Relaxed structures: Pnma Ni2Si(101) on P63/mmc Sr(0001)

2 cells of Ni2Si(101) on 4 of Sr(0001), with [010] along [1-100]; the film is strained by +0.1% and +0.0% in the plane and −0.1% along its normal. The learned potential PET-MAD placed the film on the substrate, for up to three pairs of terminations. DFT then relaxed up to 6 Å on each side of the interface, with the rest of the substrate held and the rest of the film rigid, and the same atoms of each slab alone.

The interface (48 Ni, 24 Si and 16 Sr atoms), relaxed in r2SCAN+rVV10:
88
Lattice="0 7.4053 0 -8.5509 0 0 0 0 38.4" pbc="T T F"
Sr -8.542 2.471 7.308
Sr -4.266 2.471 7.308
Sr -6.404 6.174 7.308
Sr -2.129 6.174 7.308
Sr -6.405 1.243 10.756
Sr -2.13 1.243 10.756
Sr -8.543 4.946 10.756
Sr -4.267 4.946 10.756
Sr -8.528 2.416 14.226
Sr -2.144 6.099 14.24
Sr -4.298 2.468 14.256
Sr -6.379 6.156 14.338
Sr -2.214 1.242 17.646
Sr -0.023 4.931 17.821
Sr -6.37 1.244 18.043
Sr -4.202 4.946 18.297
Si -2.112 6.771 20.047
Si -2.111 3.129 20.051
Ni -0.431 1.255 20.288
Ni -6.466 4.957 20.485
Ni -0.502 4.953 20.475
Ni -4.403 3.03 20.626
Ni -4.404 6.875 20.627
Ni -6.43 1.251 20.736
Si -7.703 3.101 20.697
Si -7.707 6.809 20.695
Ni -2.7 1.248 21.222
Ni -2.759 4.951 21.267
Si -4.833 4.954 22.009
Ni -1.042 3.089 22.107
Ni -1.043 6.819 22.104
Si -4.739 1.25 22.173
Ni -6.134 3.111 22.439
Ni -6.136 6.797 22.439
Ni -7.997 1.251 22.667
Ni -7.966 4.955 22.651
Ni -3.491 3.125 22.98
Ni -3.492 6.78 22.981
Si -1.743 1.251 23.255
Si -1.71 4.954 23.259
Si -7.779 3.105 24.001
Si -7.779 6.803 24.002
Ni -6.01 1.251 24.205
Ni -5.988 4.954 24.179
Ni -1.531 3.099 24.645
Ni -1.531 6.809 24.646
Ni -3.453 1.251 24.716
Ni -3.428 4.953 24.736
Si -4.81 3.109 24.9
Si -4.81 6.798 24.9
Ni -8.425 1.252 25.217
Ni -8.421 4.954 25.214
Ni -6.79 3.105 26.085
Ni -6.79 6.808 26.085
Si -1.863 1.25 26.395
Si -1.863 4.952 26.395
Ni -5.135 1.25 26.588
Ni -3.212 3.102 26.557
Ni -5.135 4.953 26.588
Ni -3.212 6.805 26.557
Ni -0.633 3.101 26.987
Ni -0.633 6.804 26.987
Si -7.434 1.253 27.273
Si -7.434 4.955 27.273
Si -5.031 3.101 27.956
Si -5.031 6.804 27.956
Ni -3.287 1.249 28.267
Ni -3.287 4.952 28.267
Ni -7.339 3.104 28.635
Ni -7.339 6.807 28.635
Ni -0.635 1.249 28.743
Ni -0.635 4.952 28.743
Ni -5.712 1.252 29.111
Si -1.968 3.101 29.057
Ni -5.712 4.954 29.111
Si -1.968 6.803 29.057
Ni -4 3.101 30.009
Ni -4 6.804 30.009
Si -7.608 1.249 30.522
Ni -2.335 1.252 30.545
Si -7.608 4.951 30.522
Ni -2.335 4.954 30.545
Ni -0.322 3.1 30.571
Ni -0.322 6.803 30.571
Ni -6.248 3.101 30.859
Ni -6.248 6.804 30.859
Si -4.623 1.25 31.142
Si -4.623 4.952 31.142

The strained slab of Pnma Ni2Si(101) alone (48 Ni and 24 Si atoms), relaxed in r2SCAN+rVV10:
72
Lattice="0 7.4053 0 -8.5509 0 0 0 0 25.6" pbc="T T F"
Si -2.135 3.111 7.289
Si -2.135 6.814 7.289
Ni -0.529 1.26 7.506
Ni -0.529 4.962 7.506
Ni -6.485 1.26 7.764
Si -7.738 3.111 7.777
Ni -4.38 3.111 7.84
Ni -6.485 4.962 7.764
Si -7.738 6.814 7.777
Ni -4.38 6.814 7.84
Ni -2.742 1.26 8.426
Ni -2.742 4.963 8.426
Si -4.824 1.26 9.248
Si -4.824 4.962 9.248
Ni -1.039 3.111 9.3
Ni -1.039 6.814 9.301
Ni -6.191 3.111 9.555
Ni -6.191 6.814 9.555
Ni -8.003 1.26 9.775
Ni -8.003 4.963 9.775
Ni -3.516 3.111 10.168
Ni -3.516 6.814 10.168
Si -1.747 1.26 10.446
Si -1.747 4.962 10.445
Si -7.801 3.111 11.151
Si -7.801 6.814 11.151
Ni -6.028 1.26 11.338
Ni -6.028 4.962 11.338
Ni -1.564 3.111 11.821
Ni -1.564 6.814 11.821
Ni -3.481 1.259 11.892
Ni -3.482 4.962 11.892
Si -4.852 3.111 12.066
Si -4.852 6.813 12.066
Ni -8.45 1.26 12.357
Ni -8.45 4.963 12.357
Ni -6.83 3.113 13.247
Ni -6.83 6.816 13.247
Si -1.903 1.258 13.557
Si -1.903 4.96 13.557
Ni -5.176 1.258 13.75
Ni -3.252 3.11 13.719
Ni -5.176 4.961 13.75
Ni -3.252 6.813 13.719
Ni -0.674 3.109 14.149
Ni -0.674 6.812 14.149
Si -7.475 1.261 14.435
Si -7.475 4.963 14.435
Si -5.071 3.109 15.118
Si -5.071 6.812 15.118
Ni -3.327 1.257 15.43
Ni -3.327 4.96 15.43
Ni -7.379 3.112 15.797
Ni -7.379 6.815 15.797
Ni -0.675 1.257 15.905
Ni -0.675 4.96 15.905
Si -2.008 3.109 16.22
Si -2.008 6.811 16.22
Ni -5.753 1.26 16.273
Ni -5.753 4.962 16.273
Ni -4.041 3.109 17.171
Ni -4.041 6.812 17.171
Si -7.648 1.257 17.684
Ni -2.375 1.26 17.707
Ni -0.362 3.108 17.733
Si -7.648 4.959 17.684
Ni -2.375 4.962 17.707
Ni -0.362 6.811 17.733
Ni -6.289 3.109 18.021
Ni -6.289 6.812 18.021
Si -4.664 1.258 18.304
Si -4.664 4.96 18.304

The interface (48 Ni, 24 Si and 16 Sr atoms), relaxed in r2SCAN+rVV10:
88
Lattice="0 7.4053 0 -8.5509 0 0 0 0 38.4" pbc="T T F"
Sr -8.542 2.471 7.451
Sr -4.266 2.471 7.451
Sr -6.404 6.174 7.451
Sr -2.129 6.174 7.451
Sr -6.405 1.243 10.899
Sr -2.13 1.243 10.899
Sr -8.543 4.946 10.899
Sr -4.267 4.946 10.899
Sr -4.317 2.477 14.381
Sr -0.049 2.478 14.429
Sr -6.344 6.175 14.437
Sr -2.057 6.162 14.441
Sr -2.583 1.238 18.023
Sr -6.716 1.289 18.079
Sr -3.977 4.937 18.113
Sr -8.075 4.987 18.218
Ni -6.001 3.197 20.253
Ni -5.998 6.855 20.255
Ni -4.432 1.329 20.555
Ni -2.548 3.113 20.604
Si -1.457 5.028 20.571
Ni -2.55 6.939 20.614
Si -1.164 1.326 20.688
Ni -4.419 5.033 20.762
Ni -8.519 3.234 20.869
Ni -8.52 6.821 20.861
Si -6.878 1.325 21.157
Si -6.859 5.027 21.17
Si -4.395 3.138 21.981
Si -4.399 6.926 21.984
Ni -2.708 1.327 22.423
Ni -2.692 5.027 22.466
Ni -0.057 1.327 22.735
Ni -6.715 3.17 22.689
Ni -0.089 5.029 22.688
Ni -6.717 6.888 22.688
Si -1.411 3.173 22.889
Si -1.411 6.886 22.888
Ni -5.073 1.328 23.242
Ni -5.068 5.03 23.245
Ni -3.398 3.174 24.098
Ni -3.397 6.887 24.097
Si -7.029 1.327 24.402
Si -7.051 5.029 24.351
Ni -8.387 3.181 24.586
Ni -8.387 6.88 24.586
Ni -1.735 1.331 24.7
Ni -1.732 5.034 24.709
Ni -5.792 3.187 25.032
Ni -5.792 6.869 25.032
Si -4.039 1.327 25.294
Si -4.037 5.03 25.288
Si -1.572 3.185 26.084
Si -1.572 6.888 26.084
Ni -8.412 1.328 26.358
Ni -8.412 5.031 26.358
Ni -3.9 3.178 26.693
Ni -3.9 6.88 26.693
Ni -5.8 1.32 26.766
Ni -5.8 5.023 26.766
Si -7.154 3.176 26.945
Si -7.154 6.878 26.945
Ni -2.233 1.331 27.263
Ni -2.233 5.034 27.263
Ni -0.545 3.18 28.12
Ni -0.545 6.883 28.12
Si -4.219 1.33 28.475
Si -4.219 5.032 28.475
Ni -5.572 3.18 28.607
Ni -5.572 6.883 28.607
Ni -7.434 1.328 28.658
Ni -7.434 5.031 28.658
Ni -2.897 3.182 28.91
Ni -2.897 6.884 28.91
Si -1.212 1.33 29.368
Si -1.212 5.032 29.368
Si -7.19 3.181 30.286
Si -7.19 6.884 30.286
Ni -5.646 1.329 30.388
Ni -5.646 5.031 30.388
Ni -3.11 1.33 30.633
Ni -3.11 5.032 30.633
Ni -1.229 3.181 30.693
Ni -1.229 6.883 30.693
Si -4.351 3.181 30.792
Si -4.351 6.883 30.792
Ni -8.185 1.33 31.011
Ni -8.185 5.033 31.011

The strained slab of Pnma Ni2Si(101) alone (48 Ni and 24 Si atoms), relaxed in r2SCAN+rVV10:
72
Lattice="0 7.4053 0 -8.5509 0 0 0 0 24" pbc="T T F"
Ni -6.054 3.183 6.63
Ni -6.054 6.886 6.63
Si -1.319 1.332 6.824
Si -1.319 5.035 6.824
Ni -4.45 1.332 6.985
Ni -2.557 3.183 7.023
Ni -4.45 5.035 6.985
Ni -2.557 6.886 7.023
Si -7.017 1.332 7.338
Ni -0.06 3.183 7.286
Si -7.017 5.035 7.338
Ni -0.06 6.886 7.286
Si -4.483 3.183 8.283
Si -4.483 6.886 8.283
Ni -2.736 1.332 8.723
Ni -2.736 5.035 8.723
Ni -0.104 1.332 9.021
Ni -6.778 3.183 8.993
Ni -0.104 5.035 9.021
Ni -6.778 6.886 8.993
Si -1.45 3.184 9.229
Si -1.45 6.886 9.229
Ni -5.093 1.332 9.571
Ni -5.093 5.034 9.571
Ni -3.444 3.184 10.399
Ni -3.444 6.887 10.399
Si -7.081 1.331 10.666
Si -7.081 5.034 10.666
Ni -8.427 3.184 10.902
Ni -8.427 6.886 10.902
Ni -1.783 1.336 10.996
Ni -1.783 5.038 10.996
Ni -5.833 3.181 11.317
Ni -5.833 6.883 11.317
Si -4.08 1.332 11.603
Si -4.08 5.035 11.603
Si -1.623 3.189 12.384
Si -1.623 6.892 12.384
Ni -8.463 1.333 12.658
Ni -8.463 5.035 12.658
Ni -3.951 3.182 12.994
Ni -3.951 6.885 12.994
Ni -5.851 1.325 13.067
Ni -5.851 5.028 13.067
Si -7.205 3.18 13.246
Si -7.205 6.883 13.246
Ni -2.284 1.336 13.564
Ni -2.284 5.039 13.564
Ni -0.596 3.185 14.421
Ni -0.596 6.887 14.421
Si -4.27 1.334 14.775
Si -4.27 5.037 14.775
Ni -5.623 3.185 14.907
Ni -5.623 6.887 14.907
Ni -7.485 1.333 14.958
Ni -7.485 5.035 14.958
Ni -2.947 3.186 15.21
Ni -2.947 6.889 15.21
Si -1.263 1.334 15.668
Si -1.263 5.037 15.668
Si -7.241 3.186 16.587
Si -7.241 6.888 16.587
Ni -5.696 1.333 16.688
Ni -5.696 5.036 16.688
Ni -3.16 1.334 16.933
Ni -3.16 5.037 16.933
Ni -1.28 3.185 16.993
Ni -1.28 6.888 16.993
Si -4.402 3.185 17.093
Si -4.402 6.888 17.093
Ni -8.236 1.335 17.311
Ni -8.236 5.037 17.311

The interface (48 Ni, 24 Si and 16 Sr atoms), relaxed in r2SCAN+rVV10:
88
Lattice="0 7.4053 0 -8.5509 0 0 0 0 38.4" pbc="T T F"
Sr -8.542 2.471 7.161
Sr -4.266 2.471 7.161
Sr -6.404 6.174 7.161
Sr -2.129 6.174 7.161
Sr -6.405 1.243 10.609
Sr -2.13 1.243 10.609
Sr -8.543 4.946 10.609
Sr -4.267 4.946 10.609
Sr -4.224 2.399 14.097
Sr -6.446 6.168 14.059
Sr -2.095 6.188 14.13
Sr -8.538 2.503 14.209
Sr -4.333 4.96 17.424
Sr -6.357 1.262 17.729
Sr -1.882 1.267 18.051
Sr -0.145 4.972 18.168
Si -4.375 3.116 20
Si -4.366 6.823 20.009
Ni -5.689 4.974 20.119
Ni -7.641 3.047 20.166
Ni -7.644 6.893 20.17
Ni -5.614 1.266 20.354
Ni -3.035 4.969 20.379
Ni -3.124 1.27 20.566
Si -1.393 3.14 20.642
Si -1.398 6.804 20.638
Si -7.578 4.97 21.407
Si -7.595 1.268 21.502
Ni -5.821 3.153 21.896
Ni -5.822 6.79 21.899
Ni -1.279 4.973 22.146
Ni -1.287 1.268 22.152
Ni -3.205 3.135 22.212
Ni -3.204 6.81 22.215
Si -4.53 4.973 22.373
Si -4.553 1.27 22.5
Ni -8.201 3.136 22.708
Ni -8.201 6.807 22.711
Ni -6.536 4.97 23.549
Ni -6.554 1.268 23.584
Si -1.618 3.128 23.852
Si -1.617 6.821 23.855
Ni -2.939 1.276 24.108
Ni -2.968 4.978 24.079
Ni -4.878 3.116 24.191
Ni -4.877 6.826 24.191
Ni -0.369 1.269 24.509
Ni -0.364 4.97 24.51
Si -7.175 3.127 24.773
Si -7.174 6.811 24.773
Si -4.723 1.269 25.558
Si -4.723 4.971 25.558
Ni -2.991 3.141 25.843
Ni -2.991 6.844 25.843
Ni -7.031 1.263 26.191
Ni -7.031 4.966 26.191
Ni -0.374 3.114 26.252
Ni -0.374 6.816 26.252
Si -1.738 1.275 26.413
Si -1.738 4.977 26.413
Ni -5.357 3.119 26.783
Ni -5.357 6.822 26.783
Ni -3.704 1.273 27.609
Ni -3.704 4.976 27.609
Si -7.357 3.121 27.966
Si -7.357 6.824 27.966
Ni -0.173 1.27 28.119
Ni -2.034 3.123 28.096
Ni -0.173 4.972 28.119
Ni -2.034 6.825 28.096
Ni -6.053 1.27 28.446
Ni -6.053 4.973 28.446
Si -4.318 3.123 28.918
Si -4.318 6.825 28.918
Si -2.111 1.272 29.47
Si -2.111 4.974 29.47
Ni -0.243 3.121 29.877
Ni -0.243 6.824 29.877
Ni -6.234 3.122 30.134
Ni -6.234 6.824 30.134
Ni -4.355 1.271 30.24
Ni -4.355 4.973 30.24
Si -7.484 1.27 30.351
Si -7.484 4.973 30.351
Ni -2.657 3.122 30.634
Ni -2.657 6.825 30.634
Ni -0.982 1.272 31.307
Ni -0.982 4.974 31.307

The strained slab of Pnma Ni2Si(101) alone (48 Ni and 24 Si atoms), relaxed in r2SCAN+rVV10:
72
Lattice="0 7.4053 0 -8.5509 0 0 0 0 25.6" pbc="T T F"
Si -4.421 3.127 7.09
Si -4.41 6.83 7.095
Ni -5.672 1.275 7.315
Ni -5.672 4.979 7.315
Ni -8.037 3.127 7.489
Ni -8.068 6.829 7.504
Ni -3.184 1.283 7.591
Ni -3.184 4.973 7.591
Si -1.732 6.83 7.62
Si -1.701 3.128 7.654
Si -7.529 1.274 8.666
Si -7.529 4.98 8.666
Ni -5.937 3.127 8.94
Ni -5.94 6.83 8.937
Ni -1.259 1.26 9.102
Ni -1.259 4.995 9.102
Ni -3.297 3.128 9.318
Ni -3.3 6.831 9.319
Si -4.634 1.276 9.507
Si -4.634 4.979 9.507
Ni -8.22 3.127 9.961
Ni -8.211 6.829 9.977
Ni -6.553 1.274 10.745
Ni -6.553 4.976 10.745
Si -1.683 3.13 10.926
Si -1.683 6.832 10.925
Ni -3.006 1.282 11.138
Ni -3.006 4.983 11.138
Ni -4.906 3.126 11.26
Ni -4.904 6.829 11.259
Ni -0.432 1.277 11.589
Ni -0.432 4.976 11.589
Si -7.183 3.124 11.944
Si -7.175 6.827 11.953
Si -4.782 1.275 12.65
Si -4.782 4.978 12.65
Ni -3.049 3.148 12.935
Ni -3.049 6.85 12.935
Ni -7.089 1.27 13.282
Ni -0.432 3.121 13.344
Ni -7.089 4.973 13.282
Ni -0.432 6.823 13.344
Si -1.796 1.281 13.504
Si -1.796 4.984 13.504
Ni -5.416 3.126 13.874
Ni -5.416 6.829 13.874
Ni -3.763 1.28 14.701
Ni -3.763 4.982 14.701
Si -7.416 3.128 15.057
Si -7.416 6.83 15.057
Ni -0.231 1.276 15.21
Ni -2.093 3.129 15.188
Ni -0.231 4.979 15.21
Ni -2.093 6.832 15.188
Ni -6.112 1.277 15.537
Ni -6.112 4.98 15.537
Si -4.377 3.129 16.009
Si -4.377 6.832 16.009
Si -2.169 1.278 16.562
Si -2.169 4.981 16.562
Ni -0.301 3.128 16.969
Ni -0.301 6.831 16.969
Ni -6.292 3.128 17.226
Ni -6.292 6.831 17.226
Ni -4.414 1.278 17.331
Ni -4.414 4.98 17.331
Si -7.542 1.277 17.442
Si -7.542 4.98 17.442
Ni -2.716 3.129 17.726
Ni -2.716 6.831 17.726
Ni -1.041 1.278 18.399
Ni -1.041 4.981 18.399
